Relaxed structures from a DFT study of SiCl4 adsorbed on hydroxylated anatase TiO2(001), with 4.7 terminal OH per nm²

They can include metastable forms and reference structures, such as a clean host or a free molecule. Learned potentials proposed many of the starting structures, and made any amorphous part.

A slab (Cl4H12O78SiTi36), relaxed in r2SCAN+rVV10 with the first 63 atoms held:
131
Lattice="11.3252 0 0 0 11.3252 0 0 0 33" pbc="T T F"
H 8.209 0.358 5
H 1.219 0.565 5.51
H 5.074 3.08 5.616
O 7.602 0.597 5.709
H 11.316 2.146 5.725
O 0.296 0.587 5.818
O 3.492 0.589 5.821
H 3.692 1.567 5.768
H 7.426 2.144 5.76
O 11.254 3.138 5.788
O 4.137 3.077 5.883
O 7.269 3.125 5.881
O 0.017 5.879 6.621
O 3.733 5.895 6.627
O 7.56 5.909 6.598
O 11.28 9.149 6.622
O 3.805 9.166 6.598
O 7.571 9.197 6.658
Ti 11.31 4.165 7.205
Ti 3.755 10.856 7.22
Ti 7.536 10.867 7.233
Ti 3.772 4.221 7.28
Ti 7.527 4.213 7.252
Ti 11.322 10.812 7.269
Ti -0.001 7.499 7.414
Ti 3.772 7.538 7.405
Ti 7.549 7.511 7.417
O 9.453 11.131 7.65
O 5.666 11.151 7.643
O 1.909 3.917 7.657
O 9.411 4.004 7.693
O 5.644 4.198 7.778
O 5.663 7.532 7.775
O 9.434 7.519 7.785
O 1.884 7.566 7.78
O 1.871 10.9 7.752
O 3.765 3.738 9.233
O 7.541 3.722 9.218
O 11.323 3.737 9.187
O 7.551 11.246 9.197
O 11.315 11.25 9.237
O 3.781 11.277 9.204
O 3.774 7.502 9.328
O 7.546 7.479 9.333
O 11.324 7.494 9.337
Ti 1.874 3.714 9.639
Ti 9.431 3.734 9.633
Ti 5.655 11.305 9.639
Ti 9.438 11.298 9.65
Ti 5.659 3.75 9.663
Ti 1.887 7.501 9.727
Ti 5.658 7.518 9.728
Ti 9.437 7.51 9.728
Ti 1.89 11.271 9.658
O 1.877 1.839 10.058
O 5.665 1.846 10.059
O 9.434 1.844 10.06
O 1.883 5.615 10.093
O 5.657 5.631 10.125
O 9.435 5.617 10.103
O 1.894 9.389 10.119
O 5.66 9.404 10.093
O 9.427 9.398 10.096
O 5.644 11.277 11.6
O 1.925 3.741 11.652
O 5.664 3.731 11.696
O 9.389 3.748 11.669
O 1.909 7.494 11.679
O 5.659 7.52 11.701
O 9.4 7.504 11.668
O 1.845 11.285 11.674
O 9.46 11.289 11.652
Ti 5.649 9.415 12.043
Ti 9.442 9.42 12.037
Ti 5.651 1.821 12.075
Ti 1.864 1.868 12.095
Ti 9.445 1.88 12.093
Ti 1.944 5.605 12.085
Ti 5.675 5.588 12.119
Ti 9.391 5.619 12.1
Ti 1.838 9.408 12.051
O 11.315 1.927 12.434
O 11.307 9.315 12.431
O 7.542 9.427 12.445
O 3.769 1.821 12.502
O 7.536 1.799 12.482
O 0.012 5.597 12.519
O 3.792 5.638 12.543
O 3.746 9.439 12.451
O 7.548 5.627 12.578
O 5.661 1.403 13.966
O 1.835 9.256 14.026
O 9.446 9.262 13.994
O 5.643 9.454 13.999
O 9.39 1.788 14.057
O 1.898 1.86 14.058
O 1.892 5.835 14.061
O 5.657 5.77 14.112
O 9.476 5.967 14.053
Ti 3.745 9.418 14.346
Ti 7.547 1.392 14.445
Ti 0.015 5.703 14.404
Ti 7.54 9.387 14.359
Ti 11.295 9.468 14.403
Ti 3.775 1.434 14.478
Ti 0.009 1.711 14.504
Ti 3.812 6.065 14.525
O 0.02 11.232 14.455
Ti 7.566 6.062 14.57
O 11.131 3.839 14.704
O 3.801 7.735 15.102
O 7.646 11.046 15.1
O 3.639 11.06 15.098
O 7.49 7.763 15.167
O 0.018 7.536 15.332
H 10.907 3.734 15.647
O 4.092 2.492 15.868
O 7.161 2.515 15.853
H 3.924 3.471 15.992
H 7.555 4.029 16.017
O 3.683 5.016 16.031
O 7.686 5.02 15.972
H 6.218 2.507 16.104
O 11.283 1.886 16.322
H 2.934 5.194 16.621
Cl 10.918 9.809 16.834
H 11.247 1.158 16.951
Cl 0.552 5.363 16.959
Si 0.066 7.582 16.982
Cl 1.831 7.992 17.948
Cl 9.711 7.25 18.09

A slab (Cl4H12O78SiTi36), relaxed in r2SCAN+rVV10 with the first 63 atoms held:
131
Lattice="11.3252 0 0 0 11.3252 0 0 0 33" pbc="T T F"
H 8.209 0.358 5
H 1.219 0.565 5.51
H 5.074 3.08 5.616
O 7.602 0.597 5.709
H 11.316 2.146 5.725
O 0.296 0.587 5.818
O 3.492 0.589 5.821
H 3.692 1.567 5.768
H 7.426 2.144 5.76
O 11.254 3.138 5.788
O 4.137 3.077 5.883
O 7.269 3.125 5.881
O 0.017 5.879 6.621
O 3.733 5.895 6.627
O 7.56 5.909 6.598
O 11.28 9.149 6.622
O 3.805 9.166 6.598
O 7.571 9.197 6.658
Ti 11.31 4.165 7.205
Ti 3.755 10.856 7.22
Ti 7.536 10.867 7.233
Ti 3.772 4.221 7.28
Ti 7.527 4.213 7.252
Ti 11.322 10.812 7.269
Ti -0.001 7.499 7.414
Ti 3.772 7.538 7.405
Ti 7.549 7.511 7.417
O 9.453 11.131 7.65
O 5.666 11.151 7.643
O 1.909 3.917 7.657
O 9.411 4.004 7.693
O 5.644 4.198 7.778
O 5.663 7.532 7.775
O 9.434 7.519 7.785
O 1.884 7.566 7.78
O 1.871 10.9 7.752
O 3.765 3.738 9.233
O 7.541 3.722 9.218
O 11.323 3.737 9.187
O 7.551 11.246 9.197
O 11.315 11.25 9.237
O 3.781 11.277 9.204
O 3.774 7.502 9.328
O 7.546 7.479 9.333
O 11.324 7.494 9.337
Ti 1.874 3.714 9.639
Ti 9.431 3.734 9.633
Ti 5.655 11.305 9.639
Ti 9.438 11.298 9.65
Ti 5.659 3.75 9.663
Ti 1.887 7.501 9.727
Ti 5.658 7.518 9.728
Ti 9.437 7.51 9.728
Ti 1.89 11.271 9.658
O 1.877 1.839 10.058
O 5.665 1.846 10.059
O 9.434 1.844 10.06
O 1.883 5.615 10.093
O 5.657 5.631 10.125
O 9.435 5.617 10.103
O 1.894 9.389 10.119
O 5.66 9.404 10.093
O 9.427 9.398 10.096
O 5.645 11.277 11.6
O 1.925 3.741 11.652
O 5.665 3.731 11.696
O 9.39 3.748 11.669
O 1.91 7.494 11.679
O 5.66 7.52 11.701
O 9.401 7.504 11.668
O 1.847 11.285 11.673
O 9.46 11.289 11.652
Ti 5.651 9.415 12.043
Ti 9.444 9.419 12.037
Ti 5.652 1.821 12.075
Ti 1.865 1.868 12.094
Ti 9.446 1.88 12.093
Ti 1.944 5.605 12.085
Ti 5.675 5.587 12.119
Ti 9.391 5.619 12.1
Ti 1.84 9.408 12.051
O 11.316 1.927 12.434
O 11.308 9.315 12.431
O 7.543 9.427 12.445
O 3.771 1.822 12.502
O 7.538 1.8 12.482
O 0.012 5.598 12.519
O 3.792 5.639 12.544
O 3.747 9.439 12.451
O 7.549 5.628 12.578
O 5.662 1.402 13.965
O 1.836 9.256 14.026
O 9.447 9.263 13.995
O 5.644 9.456 13.999
O 9.391 1.789 14.058
O 1.9 1.858 14.056
O 1.892 5.837 14.062
O 5.657 5.768 14.113
O 9.476 5.965 14.054
Ti 3.746 9.418 14.346
Ti 7.548 1.392 14.445
Ti 0.015 5.703 14.405
Ti 7.541 9.388 14.358
Ti 11.297 9.468 14.402
Ti 3.776 1.434 14.477
Ti 0.01 1.71 14.503
Ti 3.813 6.065 14.526
O 0.02 11.232 14.453
Ti 7.567 6.063 14.571
O 11.135 3.839 14.702
O 3.803 7.736 15.101
O 7.647 11.047 15.1
O 3.64 11.06 15.099
O 7.49 7.763 15.167
O 0.018 7.536 15.332
H 10.923 3.732 15.648
O 4.095 2.493 15.867
O 7.16 2.516 15.851
H 3.927 3.471 15.992
H 7.555 4.032 16.017
O 3.68 5.016 16.031
O 7.687 5.022 15.974
H 6.216 2.51 16.101
O 11.293 1.886 16.321
H 2.923 5.187 16.615
Cl 10.934 9.812 16.835
H 11.277 1.162 16.956
Cl 0.547 5.362 16.959
Si 0.071 7.587 16.982
Cl 1.843 7.984 17.939
Cl 9.719 7.261 18.097

A slab (Cl4H12O78SiTi36), relaxed in r2SCAN+rVV10 with the first 63 atoms held:
131
Lattice="11.3252 0 0 0 11.3252 0 0 0 33" pbc="T T F"
H 8.209 0.358 5
H 1.219 0.565 5.51
H 5.074 3.08 5.616
O 7.602 0.597 5.709
H 11.316 2.146 5.725
O 0.296 0.587 5.818
O 3.492 0.589 5.821
H 3.692 1.567 5.768
H 7.426 2.144 5.76
O 11.254 3.138 5.788
O 4.137 3.077 5.883
O 7.269 3.125 5.881
O 0.017 5.879 6.621
O 3.733 5.895 6.627
O 7.56 5.909 6.598
O 11.28 9.149 6.622
O 3.805 9.166 6.598
O 7.571 9.197 6.658
Ti 11.31 4.165 7.205
Ti 3.755 10.856 7.22
Ti 7.536 10.867 7.233
Ti 3.772 4.221 7.28
Ti 7.527 4.213 7.252
Ti 11.322 10.812 7.269
Ti -0.001 7.499 7.414
Ti 3.772 7.538 7.405
Ti 7.549 7.511 7.417
O 9.453 11.131 7.65
O 5.666 11.151 7.643
O 1.909 3.917 7.657
O 9.411 4.004 7.693
O 5.644 4.198 7.778
O 5.663 7.532 7.775
O 9.434 7.519 7.785
O 1.884 7.566 7.78
O 1.871 10.9 7.752
O 3.765 3.738 9.233
O 7.541 3.722 9.218
O 11.323 3.737 9.187
O 7.551 11.246 9.197
O 11.315 11.25 9.237
O 3.781 11.277 9.204
O 3.774 7.502 9.328
O 7.546 7.479 9.333
O 11.324 7.494 9.337
Ti 1.874 3.714 9.639
Ti 9.431 3.734 9.633
Ti 5.655 11.305 9.639
Ti 9.438 11.298 9.65
Ti 5.659 3.75 9.663
Ti 1.887 7.501 9.727
Ti 5.658 7.518 9.728
Ti 9.437 7.51 9.728
Ti 1.89 11.271 9.658
O 1.877 1.839 10.058
O 5.665 1.846 10.059
O 9.434 1.844 10.06
O 1.883 5.615 10.093
O 5.657 5.631 10.125
O 9.435 5.617 10.103
O 1.894 9.389 10.119
O 5.66 9.404 10.093
O 9.427 9.398 10.096
O 1.938 11.286 11.621
O 5.653 11.299 11.639
O 9.377 11.296 11.619
O 1.904 3.7 11.665
O 5.661 3.73 11.694
O 9.404 3.709 11.659
O 1.872 7.507 11.712
O 5.659 7.54 11.669
O 9.467 7.513 11.708
Ti 5.659 9.421 12.042
Ti 9.475 9.413 12.038
Ti 1.908 1.815 12.071
Ti 9.383 1.847 12.058
Ti 5.645 1.867 12.096
Ti 1.871 5.573 12.114
Ti 5.67 5.632 12.104
Ti 9.467 5.581 12.11
Ti 1.867 9.398 12.051
O 7.562 9.379 12.44
O 0.005 9.505 12.422
O 3.767 1.829 12.546
O 7.526 1.804 12.527
O 11.294 1.767 12.462
O 0.005 5.56 12.456
O 3.782 5.65 12.513
O 7.554 5.638 12.532
O 3.77 9.413 12.459
O 1.835 1.49 14.015
O 5.662 6.053 14.001
O 5.672 9.41 14.003
O 1.859 9.573 14.019
O 9.473 9.558 14.004
O 5.655 1.728 14.087
O 9.431 1.734 14.053
O 9.428 5.58 14.091
O 1.94 5.668 14.105
Ti 7.567 9.401 14.33
Ti 11.292 1.772 14.38
O 0.003 7.576 14.439
Ti 0.008 9.326 14.404
Ti 3.769 9.456 14.366
Ti 3.743 1.442 14.53
Ti 7.502 1.442 14.513
O 0.344 3.645 14.506
Ti 7.549 6.044 14.499
Ti 3.775 6.106 14.469
Ti 11.294 5.756 14.554
H 1.225 3.681 14.913
O 3.683 7.788 15.091
O 7.676 7.758 15.077
O 7.543 11.103 15.075
O 3.825 11.083 15.176
O 11.267 11.294 15.313
O 3.558 2.566 15.863
O 4.159 5.028 15.922
O 7.25 5.012 15.916
O 7.612 2.468 16.042
H 3.778 3.542 15.971
H 7.408 4.034 16.036
H 5.1 5.044 16.176
O 11.284 5.603 16.341
H 8.263 2.201 16.707
Cl 10.947 2.237 16.847
H 11.213 4.86 16.948
Cl 0.057 9.024 16.862
Si 11.19 11.239 16.959
Cl 9.377 11.127 17.927
Cl 1.547 0.14 18.09

A slab (Cl4H12O78SiTi36), relaxed in r2SCAN+rVV10 with the first 63 atoms held:
131
Lattice="11.3252 0 0 0 11.3252 0 0 0 33" pbc="T T F"
H 8.209 0.358 5
H 1.219 0.565 5.51
H 5.074 3.08 5.616
O 7.602 0.597 5.709
H 11.316 2.146 5.725
O 0.296 0.587 5.818
O 3.492 0.589 5.821
H 3.692 1.567 5.768
H 7.426 2.144 5.76
O 11.254 3.138 5.788
O 4.137 3.077 5.883
O 7.269 3.125 5.881
O 0.017 5.879 6.621
O 3.733 5.895 6.627
O 7.56 5.909 6.598
O 11.28 9.149 6.622
O 3.805 9.166 6.598
O 7.571 9.197 6.658
Ti 11.31 4.165 7.205
Ti 3.755 10.856 7.22
Ti 7.536 10.867 7.233
Ti 3.772 4.221 7.28
Ti 7.527 4.213 7.252
Ti 11.322 10.812 7.269
Ti -0.001 7.499 7.414
Ti 3.772 7.538 7.405
Ti 7.549 7.511 7.417
O 9.453 11.131 7.65
O 5.666 11.151 7.643
O 1.909 3.917 7.657
O 9.411 4.004 7.693
O 5.644 4.198 7.778
O 5.663 7.532 7.775
O 9.434 7.519 7.785
O 1.884 7.566 7.78
O 1.871 10.9 7.752
O 3.765 3.738 9.233
O 7.541 3.722 9.218
O 11.323 3.737 9.187
O 7.551 11.246 9.197
O 11.315 11.25 9.237
O 3.781 11.277 9.204
O 3.774 7.502 9.328
O 7.546 7.479 9.333
O 11.324 7.494 9.337
Ti 1.874 3.714 9.639
Ti 9.431 3.734 9.633
Ti 5.655 11.305 9.639
Ti 9.438 11.298 9.65
Ti 5.659 3.75 9.663
Ti 1.887 7.501 9.727
Ti 5.658 7.518 9.728
Ti 9.437 7.51 9.728
Ti 1.89 11.271 9.658
O 1.877 1.839 10.058
O 5.665 1.846 10.059
O 9.434 1.844 10.06
O 1.883 5.615 10.093
O 5.657 5.631 10.125
O 9.435 5.617 10.103
O 1.894 9.389 10.119
O 5.66 9.404 10.093
O 9.427 9.398 10.096
O 5.658 11.279 11.602
O 1.91 3.741 11.661
O 5.667 3.731 11.696
O 9.379 3.747 11.661
O 1.92 7.497 11.675
O 5.65 7.522 11.701
O 9.404 7.502 11.674
O 1.854 11.284 11.665
O 9.466 11.287 11.657
Ti 1.862 9.412 12.047
Ti 5.666 9.416 12.042
Ti 9.466 9.414 12.041
Ti 5.657 1.824 12.076
Ti 1.865 1.864 12.097
Ti 9.447 1.881 12.083
Ti 1.925 5.611 12.092
Ti 5.656 5.59 12.124
Ti 9.371 5.612 12.095
O 11.309 1.917 12.428
O 0.001 9.314 12.433
O 3.769 9.449 12.449
O 7.564 9.422 12.446
O 3.778 1.831 12.499
O 7.545 1.791 12.485
O 11.314 5.606 12.515
O 3.77 5.623 12.559
O 7.529 5.637 12.572
O 5.669 1.427 13.973
O 1.898 1.742 14.036
O 9.472 9.235 14.013
O 1.865 9.285 14.007
O 5.666 9.455 13.999
O 9.393 1.883 14.069
O 5.633 5.785 14.106
O 1.867 5.93 14.064
O 9.449 5.857 14.065
Ti 3.771 9.431 14.349
Ti 7.553 1.414 14.449
Ti 11.307 5.696 14.403
Ti 7.566 9.388 14.351
Ti 0.005 9.46 14.403
Ti 3.774 1.432 14.47
Ti 11.304 1.698 14.496
Ti 3.775 6.087 14.537
O 11.24 11.224 14.462
Ti 7.53 6.053 14.577
O 0.161 3.821 14.664
O 3.81 7.75 15.12
O 3.684 11.059 15.116
O 7.682 11.06 15.075
O 7.497 7.757 15.154
O 0 7.543 15.327
H 0.4 3.708 15.602
O 4.031 2.52 15.848
O 7.16 2.515 15.873
H 3.844 3.484 16.016
O 7.601 5.047 16.006
H 6.216 2.514 16.116
H 7.531 4.053 16.056
O 3.635 5.054 16.057
O 0.058 1.895 16.313
H 3.189 5.431 16.829
Cl 0.394 9.813 16.834
H 0.108 1.174 16.95
Cl 11.007 5.356 16.959
Si 0.029 7.557 16.978
Cl 1.824 7.333 17.986
Cl 9.665 7.884 18.084

A slab (Cl4H12O78SiTi36), relaxed in r2SCAN+rVV10 with the first 63 atoms held:
131
Lattice="11.3252 0 0 0 11.3252 0 0 0 33" pbc="T T F"
H 8.209 0.358 5
H 1.219 0.565 5.51
H 5.074 3.08 5.616
O 7.602 0.597 5.709
H 11.316 2.146 5.725
O 0.296 0.587 5.818
O 3.492 0.589 5.821
H 3.692 1.567 5.768
H 7.426 2.144 5.76
O 11.254 3.138 5.788
O 4.137 3.077 5.883
O 7.269 3.125 5.881
O 0.017 5.879 6.621
O 3.733 5.895 6.627
O 7.56 5.909 6.598
O 11.28 9.149 6.622
O 3.805 9.166 6.598
O 7.571 9.197 6.658
Ti 11.31 4.165 7.205
Ti 3.755 10.856 7.22
Ti 7.536 10.867 7.233
Ti 3.772 4.221 7.28
Ti 7.527 4.213 7.252
Ti 11.322 10.812 7.269
Ti -0.001 7.499 7.414
Ti 3.772 7.538 7.405
Ti 7.549 7.511 7.417
O 9.453 11.131 7.65
O 5.666 11.151 7.643
O 1.909 3.917 7.657
O 9.411 4.004 7.693
O 5.644 4.198 7.778
O 5.663 7.532 7.775
O 9.434 7.519 7.785
O 1.884 7.566 7.78
O 1.871 10.9 7.752
O 3.765 3.738 9.233
O 7.541 3.722 9.218
O 11.323 3.737 9.187
O 7.551 11.246 9.197
O 11.315 11.25 9.237
O 3.781 11.277 9.204
O 3.774 7.502 9.328
O 7.546 7.479 9.333
O 11.324 7.494 9.337
Ti 1.874 3.714 9.639
Ti 9.431 3.734 9.633
Ti 5.655 11.305 9.639
Ti 9.438 11.298 9.65
Ti 5.659 3.75 9.663
Ti 1.887 7.501 9.727
Ti 5.658 7.518 9.728
Ti 9.437 7.51 9.728
Ti 1.89 11.271 9.658
O 1.877 1.839 10.058
O 5.665 1.846 10.059
O 9.434 1.844 10.06
O 1.883 5.615 10.093
O 5.657 5.631 10.125
O 9.435 5.617 10.103
O 1.894 9.389 10.119
O 5.66 9.404 10.093
O 9.427 9.398 10.096
O 5.644 11.286 11.605
O 9.44 11.295 11.638
O 1.874 3.721 11.671
O 5.667 3.721 11.694
O 9.429 3.724 11.679
O 1.885 7.511 11.673
O 5.66 7.517 11.699
O 9.428 7.508 11.687
O 1.884 11.294 11.655
Ti 1.884 9.413 12.04
Ti 5.655 9.409 12.032
Ti 9.427 9.414 12.028
Ti 5.652 1.828 12.081
Ti 1.887 1.859 12.105
Ti 9.431 1.866 12.096
Ti 1.882 5.609 12.096
Ti 5.669 5.588 12.125
Ti 9.433 5.601 12.127
O 3.768 9.411 12.438
O 7.542 9.414 12.425
O 11.32 9.385 12.427
O 3.763 1.843 12.533
O 7.551 1.811 12.508
O 11.315 1.813 12.546
O 3.779 5.617 12.528
O 11.323 5.594 12.538
O 7.542 5.617 12.576
O 5.667 1.429 13.975
O 1.897 6.016 13.992
O 1.876 9.438 13.995
O 9.431 9.415 13.973
O 5.658 9.472 13.983
O 1.883 1.703 14.089
O 9.412 1.714 14.094
O 5.633 5.788 14.116
O 9.453 5.869 14.068
Ti 7.543 9.405 14.349
Ti 11.314 9.403 14.34
Ti 3.77 9.434 14.357
Ti 0.003 1.438 14.512
Ti 3.789 1.417 14.516
Ti 7.541 1.389 14.475
Ti 0.013 6.082 14.508
Ti 3.773 6.099 14.482
Ti 7.557 6.056 14.56
O 3.799 7.779 15.115
O 7.527 7.774 15.129
O 11.321 7.786 15.13
O 7.594 11.055 15.139
O 11.28 11.098 15.093
O 3.733 11.061 15.169
O 4.081 2.498 15.895
O 7.175 2.514 15.888
O 0.237 5.029 15.911
O 3.429 4.975 15.908
O 11.312 2.488 16.031
H 3.861 3.473 15.967
H 0.107 4.044 16.022
H 7.536 4.065 16.048
O 7.617 5.055 16
H 6.231 2.517 16.135
H 2.497 4.982 16.186
H 10.804 2.17 16.791
Cl 9.533 9.074 17.538
Cl 9.156 0.983 18.074
Cl 0.838 10.949 18.297
Si 10.194 10.644 18.623
Cl 9.872 10.295 20.585
